Relaxed structures: amorphous SiO2/HfO2 with an oxide layer of 75% Cs and 25% Dy

Each slab has the added oxide between SiO2 below and HfO2 above. Learned potentials melted, quenched and relaxed it. DFT then relaxed only its middle, for up to 12 steps.

A slab (Cs6Dy2Hf24O102Si24), relaxed in r2SCAN:
158
Lattice="10.5 0 0 0 10.5 0 0 0 30" pbc="T T F"
O 0.076 7.246 5.067
O 2.615 6.814 5.243
O 3.907 4.44 5.648
O 7.717 6.801 5.596
O 5.443 2.107 5.734
O 1.752 9.341 5.709
O 6.523 4.466 5.785
Si 1.427 7.761 5.819
O 3.986 0.092 5.893
O 5.176 6.732 5.885
Si 9.23 7.217 5.996
Si 3.738 6.014 6.075
O 6.92 10.473 6.079
Si 5.208 3.607 6.211
O 9.103 8.836 6.182
Si 5.449 0.635 6.413
Si 6.545 5.991 6.352
Si 2.524 10.424 6.641
Si 8.323 10.082 6.85
O 1.488 1.186 6.867
O 9.539 5.99 7.04
O 9.348 0.839 7.052
O 10.342 3.313 7.081
O 1.266 7.563 7.435
Si 0.108 1.765 7.561
O 3.376 6.123 7.66
O 5.057 3.62 7.827
Si 10.142 4.735 7.861
O 5.37 0.556 8.032
O 6.45 5.825 8.003
O 2.964 9.984 8.159
O 7.96 9.428 8.276
Si 2.001 6.512 8.431
O 1.083 5.178 8.472
Si 5.653 4.68 8.89
Si 4.172 0.146 9.038
O 0.207 1.664 9.14
O 9.328 4.558 9.267
Si 6.875 9.697 9.548
O 5.236 9.443 9.611
O 6.662 3.868 9.89
O 4.613 5.38 9.91
O 2.198 7.067 9.903
O 7.214 0.652 10.2
O 3.609 0.939 10.302
Si 0.223 1.091 10.634
O 7.478 8.739 10.66
O 0.443 9.959 10.68
Si 9.399 5.199 10.757
O 8.556 6.561 10.832
O 0.489 5.457 11.253
Si 1.813 6.464 11.349
O 9.367 1.492 11.398
O 1.435 1.791 11.422
Si 6.93 3.749 11.495
Si 4.828 5.736 11.484
Si 7.45 7.483 11.606
Si 7.831 1.022 11.653
O 5.904 6.943 11.671
Si 2.909 1.14 11.826
O 8.488 4.266 11.755
O 3.25 5.927 11.996
O 6.951 2.287 12.144
Si 0.936 9.327 12.108
O 5.667 4.524 12.207
O 1.329 7.745 12.205
O 2.346 10.113 12.444
O 3.667 1.961 12.883
O 7.828 10.483 12.878
O 8.099 7.863 13.039
O 10.233 9.518 13.158
Si 8.65 9.294 13.655
Cs 10.288 5.699 14.273
Cs 0.63 1.931 14.514
O 5.218 9.204 14.496
Dy 3.263 9.044 14.624
Cs 3.711 4.161 15.132
O 8.603 9.349 15.225
Cs 5.965 1.034 15.502
O 2.856 0.349 15.729
O 0.994 8.127 15.709
O 3.466 7.128 15.755
O 9.009 6.82 16.398
O 9.437 3.596 16.748
Cs 6.17 7.54 16.652
Hf 9.98 8.62 16.72
O 0.065 0.121 16.759
O 1.244 5.376 16.831
Hf 2.184 7.119 17.193
O 2.281 2.689 17.386
Hf 2.148 0.637 17.526
Hf 9.705 5.362 17.621
Dy 9.375 1.698 17.833
O 2.53 9.099 18.061
O 0.072 7.456 18.41
O 7.694 0.661 18.624
O 3.207 6.009 18.585
O 7.957 5.253 18.703
Hf 2.256 4.106 18.774
O 3.702 0.79 18.989
O 0.619 1.045 18.963
O 0.453 4.922 19.267
O 4.093 3.925 19.714
O 4.587 7.941 20.006
Hf 3.172 9.346 19.983
O 9.094 2.768 20.112
Cs 7.534 8.204 20.236
O 2.041 2.832 20.411
O 6.378 2.873 20.382
Hf 7.683 4.463 20.433
Hf 7.455 1.208 20.511
Hf 4.139 6.055 20.458
Hf 0.588 6.567 20.537
O 1.725 8.186 20.535
Hf 4.046 2.005 20.574
Hf 0.341 1.769 20.728
O 5.987 5.519 21.049
O 5.655 0.409 21.062
O 9.295 0.367 21.149
O 2.259 5.567 21.108
O 9.264 5.664 21.142
O 2.427 0.398 21.165
O 0.556 6.858 22.745
O 4.039 6.859 22.746
O 7.55 6.853 22.743
O 0.553 1.611 22.764
O 4.044 1.611 22.764
O 7.55 1.606 22.761
O 7.551 4.324 22.947
O 0.554 9.583 22.947
O 4.05 9.583 22.947
O 7.551 9.579 22.94
O 0.551 4.329 22.957
O 4.051 4.33 22.957
Hf 2.301 0.202 23.244
Hf 5.802 0.197 23.239
Hf 9.303 0.196 23.24
Hf 2.301 5.446 23.235
Hf 5.802 5.441 23.231
Hf 9.301 5.44 23.23
Hf 7.551 2.857 24.347
Hf 0.553 8.106 24.331
Hf 4.05 8.108 24.332
Hf 7.552 8.105 24.326
Hf 0.551 2.859 24.351
Hf 4.051 2.86 24.35
O 2.3 1.564 24.726
O 5.801 1.561 24.717
O 9.301 1.559 24.719
O 2.3 6.814 24.71
O 5.8 6.812 24.697
O 9.303 6.809 24.698
O 2.301 4.009 24.77
O 5.804 4.006 24.769
O 9.298 4.004 24.768
O 9.3 9.249 24.756
O 2.301 9.256 24.763
O 5.803 9.252 24.758

A slab (Cs6Dy2Hf24O102Si24), relaxed in r2SCAN:
158
Lattice="10.5 0 0 0 10.5 0 0 0 30" pbc="T T F"
O 3.533 9.895 5.113
O 1.272 0.677 5.202
O 3.287 2.171 5.169
O 3.229 7.18 5.462
O 9.991 2.781 5.556
Si 2.821 0.724 5.716
O 2.45 4.68 5.679
O 9.232 0.253 5.905
O 5.011 3.895 5.856
Si 0.002 1.269 5.963
O 7.404 2.807 6.012
Si 3.462 3.5 6.075
Si 3.416 8.642 6.143
Si 2.376 6.126 6.374
Si 8.826 3.444 6.484
O 0.836 6.633 6.536
O 8.62 5.064 6.582
Si 6.089 3.212 6.86
O 1.993 8.897 6.939
O 7.237 9.408 7.03
O 4.726 8.61 7.077
Si 8.752 9.887 7.204
O 3.221 0.674 7.322
O 6.768 6.92 7.276
O 9.786 8.64 7.377
O 0.48 1.343 7.522
Si 0.744 7.982 7.466
O 5.498 1.942 7.682
O 3.233 3.182 7.675
Si 7.53 5.58 7.698
Si 6.188 8.374 7.694
O 6.457 4.384 7.911
O 3.021 6.167 7.888
O 9.069 2.975 8.025
Si 3.953 1.817 8.224
O 8.807 0.345 8.524
Si 9.789 1.639 8.583
O 1.103 7.595 9.011
O 8.188 5.755 9.205
Si 2.464 6.715 9.303
O 6.093 8.482 9.312
O 3.813 1.63 9.783
O 3.616 7.655 9.923
O 10.342 1.83 10.057
O 2.064 5.497 10.248
O 7.75 3.41 10.49
Si 4.929 8.421 10.453
Si 7.809 5.021 10.632
O 6.239 5.447 10.943
O 4.518 9.896 10.864
Si 4.557 0.982 11.059
Cs 9.314 8.707 11.143
O 6.048 1.531 11.159
Si 10.132 1.659 11.7
Si 7.33 2.37 11.663
Si 2.305 5.094 11.803
O 8.902 5.413 11.783
O 5.476 7.718 11.811
O 8.502 1.287 11.866
O 2.635 3.531 11.93
Si 5.312 6.115 12.106
O 3.699 5.88 12.185
O 0.442 0.453 12.269
O 10.24 3.169 12.308
O 3.752 1.259 12.404
O 0.956 5.478 12.617
Si 9.989 4.671 12.892
O 7.072 3.207 13.021
Si 3.288 2.65 13.126
O 5.952 5.642 13.498
O 4.636 3.378 13.641
Cs 2.341 9.538 13.782
Si 6.06 4.068 14
O 2.317 2.281 14.312
O 9.539 4.751 14.402
Cs 7.647 0.885 15.543
O 6.602 4.092 15.479
O 3.356 0.123 16.225
Hf 3.103 2.222 16.187
Cs 5.525 7.242 16.238
O 3.891 4.123 16.273
Dy 8.764 4.399 16.643
O 5.029 1.894 16.846
O 7.817 6.069 17.241
O 6.442 9.638 17.26
Hf 5.493 3.709 17.418
O 1.692 2.243 17.48
O 7.467 2.944 17.529
Cs 0.753 9.924 17.561
Hf 4.692 10.44 17.784
Cs 2.327 6.427 18.137
O 4.101 8.738 18.723
O 4.044 3.822 18.913
O 6.169 1.028 19.139
O 9.078 4.388 19.056
O 9.096 7.881 19.092
O 3.555 0.986 19.179
O 8.885 0.95 19.195
O 1.297 4.353 19.306
O 6.4 4.587 19.319
Hf 7.847 6.212 19.294
Dy 7.466 9.57 19.334
Hf 2.317 2.684 19.419
Hf 7.6 2.594 19.6
O 6.378 7.464 19.643
O 0.661 9.663 20.309
Hf 4.665 8.177 20.632
O 0.833 2.318 20.699
Hf 4.869 4.312 20.743
Hf 10.361 4.483 20.678
Hf 10.071 0.767 20.828
Hf 4.853 0.903 20.799
O 0.742 6.345 20.772
Hf 10.175 7.979 20.817
O 5.992 9.71 20.905
O 6.102 2.668 21.024
O 4.036 6.188 21.005
O 8.844 2.721 21.213
O 3.514 2.77 21.207
O 8.709 6.11 21.169
O 8.766 9.643 21.286
O 3.525 9.745 21.291
O 4.71 0.945 22.875
O 9.961 0.935 22.889
O 4.711 4.442 22.875
O 9.963 4.437 22.891
O 4.712 7.944 22.871
O 9.963 7.939 22.892
O 2.183 0.939 23.07
O 7.435 0.948 23.081
O 2.185 4.442 23.073
O 7.437 4.445 23.08
O 2.183 7.942 23.069
O 7.439 7.947 23.08
Hf 3.302 2.691 23.356
Hf 8.553 2.695 23.376
Hf 3.301 6.194 23.356
Hf 8.554 6.195 23.376
Hf 3.301 9.692 23.354
Hf 8.553 9.697 23.374
Hf 0.721 0.938 24.469
Hf 5.962 0.947 24.463
Hf 0.722 4.439 24.471
Hf 5.963 4.446 24.463
Hf 0.721 7.94 24.47
Hf 5.963 7.947 24.46
O 4.672 2.698 24.831
O 9.931 2.689 24.844
O 4.67 6.199 24.83
O 9.926 6.187 24.849
O 4.671 9.696 24.828
O 9.926 9.695 24.848
O 1.873 2.688 24.888
O 7.114 2.698 24.898
O 1.869 6.193 24.888
O 7.111 6.197 24.893
O 1.87 9.687 24.888
O 7.111 9.698 24.894

A slab (Cs6Dy2Hf24O102Si24), relaxed in r2SCAN:
158
Lattice="10.5 0 0 0 10.5 0 0 0 30" pbc="T T F"
O 6.418 1.572 5.218
O 6.151 4.342 5.244
O 4.098 6.416 5.219
O 1.29 6.825 5.263
O 8.534 3.008 5.391
O 9.166 7.465 5.364
O 7.341 9.453 5.525
O 0.769 2.7 5.79
Si 6.956 3.012 5.787
O 6.619 6.899 5.795
O 4.811 10.078 5.783
O 10.021 4.987 5.853
Si 5.498 5.743 5.851
Si 6.309 0.128 5.977
Si 10.364 6.546 5.994
Si 2.75 7.057 5.958
Si 7.791 7.989 6.078
O 2.642 0.963 6.248
Si 9.867 3.431 6.199
O 2.774 8.665 6.189
Si 3.431 10.082 6.612
Si 2.055 2.389 6.746
O 3.116 3.634 6.767
O 6.863 2.955 7.421
O 5.06 5.32 7.358
O 2.64 6.227 7.352
O 6.517 0.387 7.562
O 10.346 6.828 7.604
Si 3.524 4.917 7.711
O 8.091 8.083 7.686
O 9.66 3.035 7.773
O 3.594 10.123 8.218
O 1.585 2.335 8.304
Si 6.589 1.735 8.448
Si 9.029 7.041 8.525
O 8.13 5.674 8.699
Si 0.171 2.699 8.982
O 5.205 1.962 9.225
O 3.285 4.516 9.245
O 7.722 1.775 9.616
Si 3.273 9.711 9.795
O 10.229 1.425 9.875
O 0.052 4.034 9.929
O 5.777 4.741 9.877
Si 7.09 5.648 9.938
O 9.513 7.486 9.997
O 4.158 8.371 10.207
O 6.704 7.182 10.278
O 1.804 9.372 10.4
Si 4.302 4.557 10.492
O 3.696 0.507 10.686
Si 8.874 1.572 10.757
Si 4.792 1.669 10.764
Si 9.512 4.367 11.146
O 7.981 4.902 11.052
O 4.256 3.136 11.316
O 3.901 5.838 11.397
Si 9.671 7.221 11.602
Si 4.06 7.466 11.585
Si 6.824 8.116 11.648
O 8.484 0.365 11.722
O 5.977 1.117 11.715
O 9.179 2.875 11.749
O 10.187 5.664 11.876
Si 1.598 9.127 12.066
O 0.238 8.213 12.215
O 8.217 7.491 12.305
Si 6.988 10.385 12.268
O 5.446 7.643 12.439
O 2.799 7.987 12.427
O 1.625 10.33 13.046
O 6.884 10.2 13.812
Cs 7.029 3.843 13.909
Cs 1.741 4.742 13.988
Cs 3.972 0.97 14.598
O 9.226 5.059 14.931
Cs 9.722 0.625 15.132
Cs 8.107 7.656 15.267
Cs 3.938 8.013 15.771
O 3.207 3.262 16.123
O 0.423 2.939 16.18
O 5.71 5.851 16.178
O 6.238 2.885 16.608
Hf 9.984 4.599 16.629
O 0.936 5.98 16.639
Hf 4.793 4.276 16.814
O 2.465 0.639 17.076
Hf 1.872 2.444 17.547
O 8.439 4.488 18.01
O 3.338 5.103 18.106
O 8.104 0.882 18.271
O 2.831 7.898 18.331
O 8.076 8.2 18.292
O 0.236 7.925 18.422
O 5.512 8.216 18.391
O 5.558 0.911 18.48
O 0.381 1.204 18.461
Hf 6.857 2.555 18.509
Dy 6.831 6.319 18.52
O 0.607 4.342 18.563
O 5.702 4.351 18.637
Hf 1.578 6.293 18.624
Dy 1.529 9.744 18.556
Hf 6.885 9.768 18.895
O 3.137 2.663 19.308
Hf 9.511 1.057 19.92
Hf 9.535 4.438 19.925
Hf 4.16 8.036 19.896
Hf 9.41 8.024 19.927
Hf 4.246 1.066 19.989
O 8.274 2.791 19.997
Hf 4.15 4.526 19.961
O 3.12 9.9 19.983
O 8.37 6.221 20.076
O 2.939 6.209 20.275
O 5.472 6.287 20.348
O 8.274 9.787 20.308
O 0.332 6.234 20.387
O 0.261 9.779 20.41
O 0.19 2.748 20.533
O 5.51 2.711 20.454
O 5.573 9.739 20.48
O 4.36 1.011 22.08
O 9.61 1.01 22.083
O 4.36 4.513 22.08
O 9.61 4.511 22.082
O 4.361 8.011 22.079
O 9.61 8.009 22.081
O 1.637 1.008 22.282
O 6.889 1.01 22.278
O 1.638 4.507 22.28
O 6.889 4.509 22.277
O 1.638 8.008 22.279
O 6.888 8.01 22.276
Hf 0.526 2.757 22.568
Hf 5.777 2.76 22.563
Hf 0.526 6.257 22.567
Hf 5.776 6.26 22.562
Hf 0.527 9.756 22.567
Hf 5.777 9.761 22.564
Hf 3.113 1.007 23.667
Hf 8.362 1.008 23.667
Hf 3.114 4.507 23.667
Hf 8.363 4.509 23.667
Hf 3.115 8.006 23.666
Hf 8.362 8.009 23.666
O 4.409 2.759 24.035
O 9.658 2.76 24.041
O 4.41 6.26 24.038
O 9.659 6.26 24.042
O 4.41 9.759 24.036
O 9.659 9.758 24.04
O 1.968 2.757 24.095
O 7.217 2.761 24.091
O 1.97 6.257 24.092
O 7.218 6.26 24.089
O 1.968 9.756 24.092
O 7.217 9.76 24.089

A slab (Cs6Dy2Hf24O102Si24), relaxed in r2SCAN:
158
Lattice="10.5 0 0 0 10.5 0 0 0 30" pbc="T T F"
O 2.559 4.74 5.236
O 4.433 6.752 5.249
O 5.259 4.156 5.305
O 10.474 4.151 5.573
Si 4.066 5.213 5.683
O 2.59 8.597 5.682
O 5.133 9.379 5.745
O 5.955 1.586 5.79
O 7.864 3.404 5.983
O 10.284 9.016 5.96
Si 4.122 8.143 6.088
Si 6.244 3.152 6.17
Si 1.242 4.993 6.187
O 0.971 6.608 6.219
O 7.634 10.082 6.247
Si 6.064 0.06 6.404
Si 1.165 8.214 6.39
Si 9.262 3.897 6.647
Si 8.955 9.348 6.886
O 3.843 5.244 7.282
O 9.126 5.378 7.289
O 8.441 7.936 7.46
O 5.896 3.523 7.716
O 1.379 4.453 7.739
O 4.256 7.725 7.687
O 5.434 0.229 7.903
O 9.848 2.943 7.862
O 1.408 8.662 7.923
O 6.817 6.023 8.063
Si 8.358 6.497 8.139
O 9.446 10.3 8.1
Si 3.867 6.323 8.476
Si 0.545 3.571 8.836
Si 6.134 4.733 8.777
O 2.439 6.412 9.128
Si 1.57 7.77 9.255
Si 5.665 0.302 9.492
O 1.754 2.722 9.497
O 4.857 5.551 9.499
Si 8.868 0.107 9.614
O 8.517 6.379 9.747
O 0.175 7.243 9.711
O 7.236 10.397 9.667
O 10.413 4.545 9.946
O 9.373 1.589 10.107
O 6.936 4.192 10.076
O 5.447 1.751 10.159
O 4.548 9.891 10.299
O 2.41 8.46 10.409
O 2.074 0.473 10.537
Si 9.925 6.03 10.525
O 9.38 9.626 10.805
Si 2.046 2.026 10.924
Si 3.055 9.779 11.011
Cs 6.361 7.723 11.343
Si 9.646 2.216 11.601
Si 5.126 1.948 11.75
O 3.464 2.284 11.744
Si 7.14 4.179 11.734
O 0.769 2.538 11.823
O 8.567 3.342 11.945
O 10.094 6.096 12.058
Cs 2.438 5.706 12.248
O 5.856 3.266 12.27
Si 9.384 9.932 12.428
O 5.684 0.695 12.624
O 7.101 5.471 12.604
O 2.951 9.613 12.588
O 9.446 1.04 12.683
O 0.189 9.233 13.024
O 7.91 9.583 13.034
Si 1.756 9.13 13.704
Si 6.549 10.291 13.791
O 1.98 7.636 14.146
O 5.662 9.081 14.332
Cs 9.367 6.93 14.686
Cs 2.785 2.574 14.761
O 1.8 10.316 14.782
O 6.973 0.642 15.074
Cs 5.283 6.347 15.118
Cs 9.019 2.54 15.365
Dy 5.931 9.659 16.583
O 7.372 7.936 16.753
Dy 2.384 10.314 16.827
O 4.168 1.055 16.881
O 0.948 1.766 16.879
O 4.013 8.535 16.931
O 5.638 6.091 18.445
O 9.195 3.316 18.498
O 1.887 8.9 18.472
O 6.144 0.661 18.587
O 5.99 3.231 18.567
O 9.435 6.114 18.559
O 2.317 6.291 18.65
Hf 7.688 7.486 18.637
O 9.461 8.621 18.578
O 9.224 0.807 18.658
Hf 4.38 1.859 18.714
Hf 0.407 2.003 18.715
Hf 4.103 7.533 18.651
O 5.896 8.592 18.694
O 2.394 1.043 18.863
Hf 7.631 2.144 19.138
Hf 0.541 7.449 19.085
O 3.771 3.641 19.587
O 0.799 3.704 19.808
Hf 9.335 4.746 20.034
Hf 5.83 4.822 19.992
Hf 2.391 4.932 20.164
O 3.962 8.864 20.199
Hf 5.901 9.898 20.221
Hf 9.341 9.94 20.181
Hf 2.253 10.023 20.204
O 7.538 6.066 20.398
O 7.663 8.805 20.351
O 7.617 3.598 20.495
O 0.527 0.857 20.581
O 4.306 0.888 20.558
O 0.546 6.095 20.644
O 4.158 6.054 20.626
O 0.577 8.785 20.602
O 7.601 0.83 20.694
O 2.355 4.944 22.278
O 5.856 4.944 22.279
O 9.357 4.944 22.277
O 2.357 10.193 22.28
O 5.855 10.193 22.28
O 9.358 10.193 22.28
O 2.356 2.218 22.472
O 5.856 2.219 22.474
O 9.354 2.219 22.472
O 2.355 7.47 22.47
O 5.856 7.47 22.473
O 9.355 7.47 22.472
Hf 0.604 1.104 22.762
Hf 4.105 1.104 22.763
Hf 7.605 1.104 22.763
Hf 0.605 6.354 22.76
Hf 4.105 6.355 22.761
Hf 7.605 6.355 22.761
Hf 2.356 3.69 23.861
Hf 5.856 3.691 23.861
Hf 9.356 3.691 23.861
Hf 2.356 8.94 23.862
Hf 5.857 8.94 23.863
Hf 9.357 8.94 23.863
O 0.605 4.985 24.235
O 4.105 4.984 24.235
O 7.607 4.984 24.234
O 0.607 10.235 24.237
O 4.106 10.234 24.238
O 7.605 10.233 24.237
O 0.605 2.543 24.284
O 4.106 2.543 24.287
O 7.605 2.542 24.29
O 0.606 7.792 24.286
O 4.105 7.792 24.287
O 7.606 7.792 24.288

A slab (Cs6Dy2Hf24O102Si24), relaxed in r2SCAN:
158
Lattice="10.5 0 0 0 10.5 0 0 0 30" pbc="T T F"
O 8.712 0.802 5.164
O 3.571 0.845 5.331
O 0.924 1.578 5.278
O 3.072 6.178 5.319
O 9.361 3.34 5.406
O 2.744 3.464 5.42
O 8.337 8.736 5.605
O 6.132 10.405 5.562
Si 9.87 1.815 5.743
O 0.664 5.128 5.727
Si 2.43 1.911 5.848
O 8.807 6.131 5.815
O 4.128 8.732 5.79
Si 7.721 10.218 5.907
Si 2.249 4.91 5.968
Si 9.651 4.77 6.149
Si 4.583 10.281 6.089
Si 3.612 7.319 6.376
Si 8.448 7.494 6.646
O 9.931 1.533 7.347
O 4.711 6.505 7.254
O 7.008 7.413 7.339
O 2.352 7.602 7.385
O 2.51 1.845 7.475
O 7.852 10.403 7.52
O 2.392 4.998 7.593
O 4.439 0.126 7.692
O 9.295 4.494 7.722
O 9.434 7.773 7.923
O 7.606 2.42 8.016
O 6.715 4.896 8.104
Si 6.062 6.389 8.114
Si 8.604 1.15 8.201
Si 2.115 6.365 8.424
Si 3.667 1.329 8.493
Si 7.96 3.932 8.475
O 0.547 6.093 8.749
O 4.771 2.489 8.869
Si 9.905 7.089 9.282
O 5.732 6.846 9.624
O 3.163 0.444 9.753
O 9.112 1.056 9.76
O 2.723 6.748 9.867
O 8.195 3.987 10.073
O 8.62 6.504 10.061
Si 4.657 2.997 10.513
O 4.518 4.656 10.536
O 0.271 7.851 10.461
Si 5.324 5.985 10.937
Si 1.496 6.854 10.94
O 0.98 0.792 11.047
Si 8.158 5.278 11.038
Si 2.577 0.965 11.178
Si 9.943 1.331 11.208
O 3.17 2.501 11.169
O 1.02 5.339 11.225
O 5.839 2.46 11.37
Cs 6.457 10.208 11.363
O 10.316 2.932 11.559
O 6.724 5.593 11.678
O 4.641 7.032 11.966
Si 0.115 4.382 12.152
O 9.161 5.125 12.296
O 2.054 7.534 12.276
O 3.069 0.036 12.416
O 9.204 0.65 12.419
Si 3.45 7.174 13.042
O 0.8 4.434 13.611
O 3.267 5.694 13.676
Cs 10.425 8.835 13.714
Si 3.59 10.126 13.963
O 3.651 8.397 14.057
O 5.051 0.16 14.188
Cs 5.477 3.021 14.152
Si 2.056 4.986 14.554
Cs 0.062 1.897 14.914
O 2.4 10.486 15.005
O 2.632 3.628 15.187
O 1.549 6.084 15.59
Cs 6.844 9.793 16.22
Dy 2.939 7.29 16.947
Cs 9.605 5.508 17.148
Dy 2.696 0.054 17.239
O 4.072 1.938 17.25
Hf 2.976 3.547 17.213
O 4.006 5.333 17.246
O 4.241 9.023 17.245
O 1.211 8.539 17.601
O 1.145 2.952 17.797
O 6.13 7.225 18.837
O 8.996 7.641 18.825
O 6.203 0.222 18.928
O 9.073 0.286 18.856
O 1.114 0.369 18.873
O 8.937 3.43 18.877
O 6.111 3.729 18.908
O 3.558 7.219 19.067
Hf 10.328 9.103 19.105
O 3.717 0.208 19.195
Hf 10.269 2.003 19.237
O 3.595 3.696 19.178
Hf 5.03 5.491 19.234
Hf 5.04 8.949 19.319
Hf 5.085 1.965 19.356
O 1.347 5.536 20.224
Hf 7.808 7.206 20.43
Hf 7.704 0.215 20.493
Hf 7.743 3.81 20.458
O 1.293 8.883 20.515
Hf 2.361 0.296 20.604
O 1.27 2.173 20.634
O 6.553 5.518 20.601
O 6.611 1.993 20.713
Hf 2.33 3.885 20.673
Hf 2.384 7.183 20.658
O 6.608 8.952 20.681
O 3.83 1.942 21.024
O 9.147 1.917 20.989
O 3.844 5.502 21.013
O 8.987 5.508 20.998
O 3.824 8.959 21.018
O 9.155 9.097 20.965
O 7.949 7.255 22.65
O 2.691 0.25 22.661
O 7.943 0.244 22.659
O 2.692 3.737 22.652
O 7.946 3.755 22.651
O 2.697 7.226 22.657
O 5.221 3.746 22.839
O 5.222 7.243 22.841
O 10.476 7.249 22.85
O 5.216 0.247 22.855
O 10.47 0.246 22.866
O 10.469 3.748 22.853
Hf 4.1 1.998 23.141
Hf 9.357 1.998 23.144
Hf 4.101 5.493 23.135
Hf 9.356 5.501 23.137
Hf 4.108 8.992 23.139
Hf 9.356 8.996 23.148
Hf 1.441 0.244 24.249
Hf 6.688 0.248 24.239
Hf 1.44 3.744 24.24
Hf 6.685 3.751 24.232
Hf 1.44 7.24 24.242
Hf 6.69 7.246 24.232
O 2.731 1.997 24.617
O 7.976 2.005 24.605
O 2.73 5.484 24.611
O 7.977 5.505 24.602
O 2.732 8.988 24.605
O 7.98 8.997 24.615
O 0.29 1.999 24.674
O 5.538 2.003 24.664
O 0.287 5.499 24.669
O 5.535 5.497 24.661
O 0.292 8.991 24.679
O 5.541 8.994 24.663

A slab (Cs6Dy2Hf24O102Si24), relaxed in r2SCAN:
158
Lattice="10.5 0 0 0 10.5 0 0 0 30" pbc="T T F"
O 4.519 5.859 5.081
O 6.736 7.377 5.22
O 4.384 8.617 5.183
O 4.951 3.143 5.416
O 5.227 0.574 5.618
O 8.844 5.83 5.559
Si 5.155 7.275 5.604
O 8.979 3.137 5.758
O 2.621 10.382 5.87
O 0.638 4.596 6.015
Si 4.517 4.554 6.072
Si 4.161 9.939 6.09
Si 8.043 7.101 6.155
O 9.036 8.365 6.217
O 8.569 0.456 6.264
O 1.422 2.11 6.325
Si 9.541 4.578 6.274
Si 5.426 1.963 6.433
Si 8.461 1.982 6.779
O 3.075 4.313 6.766
Si 1.598 0.597 6.906
Si 1.624 3.633 6.88
O 6.899 2.22 6.998
Si 9.264 9.726 7.054
O 0.322 10.137 7.098
O 5.689 4.797 7.179
O 5.017 7.252 7.231
O 7.51 6.721 7.653
O 4.37 9.854 7.729
O 4.508 1.939 7.787
O 9.303 4.631 7.908
Si 6.006 6.187 7.952
O 9.339 2.092 8.161
O 2.257 0.732 8.384
O 1.1 3.578 8.432
O 8.564 9.489 8.521
Si 3.866 0.668 8.57
Si 10.008 3.449 8.793
O 5.747 6.066 9.515
Si 9.052 9.284 10.042
O 4.292 0.614 10.113
O 9.577 7.768 10.1
Cs 6.824 2.439 10.275
O 10.263 10.322 10.322
O 9.798 3.365 10.37
O 8.003 5.759 10.805
Si 6.4 6.056 11.016
O 7.844 9.532 11.108
O 1.95 1.073 11.207
Si 9.275 6.682 11.264
Si 0.535 0.404 11.612
Si 3.478 0.626 11.551
O 0.143 5.951 11.559
O 6.241 7.509 11.728
O 5.649 4.893 11.813
Si 9.845 3.174 12.048
O 3.381 9.596 12.115
O 10.136 1.535 12.312
Si 7.378 8.515 12.363
O 4.172 1.743 12.471
O 1.953 7.261 12.647
O 8.71 7.525 12.554
O 8.42 3.42 12.668
O 0.636 3.906 12.696
O 0.834 9.711 12.691
Si 1.066 5.662 12.936
Si 2.207 8.79 12.948
Dy 4.184 3.904 12.96
O 2.52 5.038 13.61
O 7.077 9.228 13.717
Cs 6.962 1.441 14.141
O 0.24 6.033 14.284
O 2.567 9.138 14.517
O 5.075 3.741 14.875
Cs 8 5.17 14.873
Cs 1.323 1.777 15.067
Cs 9.638 8.571 15.166
Dy 1.652 5.284 15.752
Si 2.41 8.826 16.091
O 4.059 5.765 16.329
O 1.853 7.334 16.342
Si 4.704 4.26 16.355
O 10.408 4.37 16.72
O 1.554 9.991 16.823
O 3.456 3.358 16.954
O 3.742 8.826 17.049
O 6.016 4.306 17.313
Cs 6.408 9.643 17.527
Hf 3.428 6.797 17.984
O 1.963 5.259 18.129
Hf 10.491 4.729 18.63
Hf 2.635 10.01 18.687
O 2.179 1.445 18.838
Hf 2.973 3.502 18.941
O 2.016 7.973 18.913
O 7.896 2.547 18.987
O 8.489 5.09 19.049
O 4.964 7.572 19.004
Hf 6.564 3.982 19.201
O 4.888 2.709 19.282
O 8.235 8.075 19.329
O 0.994 3.34 19.577
O 3.986 5.266 19.614
O 4.334 10.431 19.602
O 0.05 6.254 20.055
O 9.507 0.328 20.362
O 1.503 9.964 20.417
Hf 8.452 6.49 20.503
O 6.595 5.498 20.595
O 6.803 0.323 20.717
Hf 1.123 1.508 20.7
Hf 1.248 7.851 20.708
Hf 4.925 1.376 20.785
Hf 8.276 1.876 20.778
Hf 4.954 6.729 20.75
Hf 8.18 9.373 20.818
O 3.007 2.329 21.212
O 6.495 2.811 21.305
O 3.134 7.694 21.347
O 10.017 2.665 21.396
O 6.661 7.964 21.358
O 9.8 8.181 21.395
O 8.273 6.648 22.949
O 1.281 6.651 22.948
O 1.284 1.395 22.973
O 4.777 1.393 22.974
O 8.271 1.393 22.975
O 4.774 6.646 22.953
O 1.283 9.178 23.146
O 4.786 9.176 23.149
O 8.281 9.176 23.147
O 1.281 3.922 23.158
O 4.776 3.919 23.169
O 8.277 3.919 23.164
Hf 3.033 8.059 23.428
Hf 6.531 8.058 23.431
Hf 10.032 8.062 23.427
Hf 3.028 2.804 23.46
Hf 6.526 2.805 23.462
Hf 10.029 2.807 23.456
Hf 1.28 5.4 24.537
Hf 4.777 5.4 24.544
Hf 8.278 5.399 24.539
Hf 1.284 0.137 24.551
Hf 4.784 0.137 24.553
Hf 8.281 0.137 24.552
O 3.03 1.431 24.935
O 6.526 1.433 24.936
O 10.03 1.433 24.926
O 3.026 6.691 24.906
O 6.526 6.692 24.907
O 10.028 6.691 24.898
O 3.025 4.249 24.981
O 6.529 4.252 24.979
O 10.031 4.252 24.973
O 3.034 9.488 24.965
O 6.535 9.488 24.97
O 10.033 9.489 24.965
